Relaxed surfaces of Ti3N4Mg3O2 (P-3m1)

Miller indices refer to the conventional cell with roughly a = 3.0 Å, c = 14.7 Å. A slab's termination, or an adsorbate's site, needn't be the most stable one. Unless it was free, the lattice is the bulk crystal's, which may come from another functional.

A (01-14) slab (15 Mg, 20 N, 10 O and 15 Ti atoms), relaxed in r2SCAN:
60
Lattice="2.9928 0 0 0 18.0143 0 0 0 23.2782" pbc="T T F"
N 0 9.164 7.334
Mg 1.496 1.561 7.406
O 0 3.05 7.375
Mg 1.496 4.547 7.426
O 0 6.039 7.392
Mg 1.496 7.531 7.4
N 0 12.05 7.377
N 0 15.025 7.359
N 0 17.925 7.442
Ti 1.496 10.491 7.506
Ti 1.496 13.537 7.523
Ti 1.496 16.513 7.55
N 1.496 10.572 9.447
Ti 0 0.076 9.546
Mg 0 3.059 9.508
O 1.496 4.55 9.509
Mg 0 6.034 9.505
O 1.496 7.513 9.532
Mg 0 8.982 9.546
Ti 0 12.055 9.547
N 1.496 13.515 9.504
Ti 0 14.993 9.549
N 1.496 16.53 9.513
N 1.496 1.455 9.559
N 0 0.006 11.613
Mg 1.496 4.545 11.613
O 0 6.034 11.63
Mg 1.496 7.515 11.639
O 0 8.997 11.648
N 0 12.059 11.596
Ti 1.496 13.516 11.587
Ti 1.496 16.523 11.639
Ti 1.496 1.515 11.691
N 0 2.972 11.682
Mg 1.496 10.486 11.665
N 0 15.025 11.665
Ti 0 0.038 13.729
Ti 0 2.976 13.731
Mg 0 6.049 13.733
O 1.496 7.518 13.746
N 1.496 13.576 13.72
Ti 0 14.955 13.733
N 1.496 1.516 13.774
N 1.496 4.459 13.831
Mg 0 8.997 13.774
O 1.496 10.481 13.77
Mg 0 11.972 13.77
N 1.496 16.515 13.765
Ti 1.496 16.532 15.728
Ti 1.496 1.494 15.755
Ti 1.496 4.54 15.772
N 0 15.121 15.836
N 0 0.006 15.919
N 0 2.981 15.901
N 0 5.867 15.944
Mg 1.496 7.5 15.879
O 0 8.992 15.887
Mg 1.496 10.483 15.852
O 0 11.981 15.903
Mg 1.496 13.47 15.872
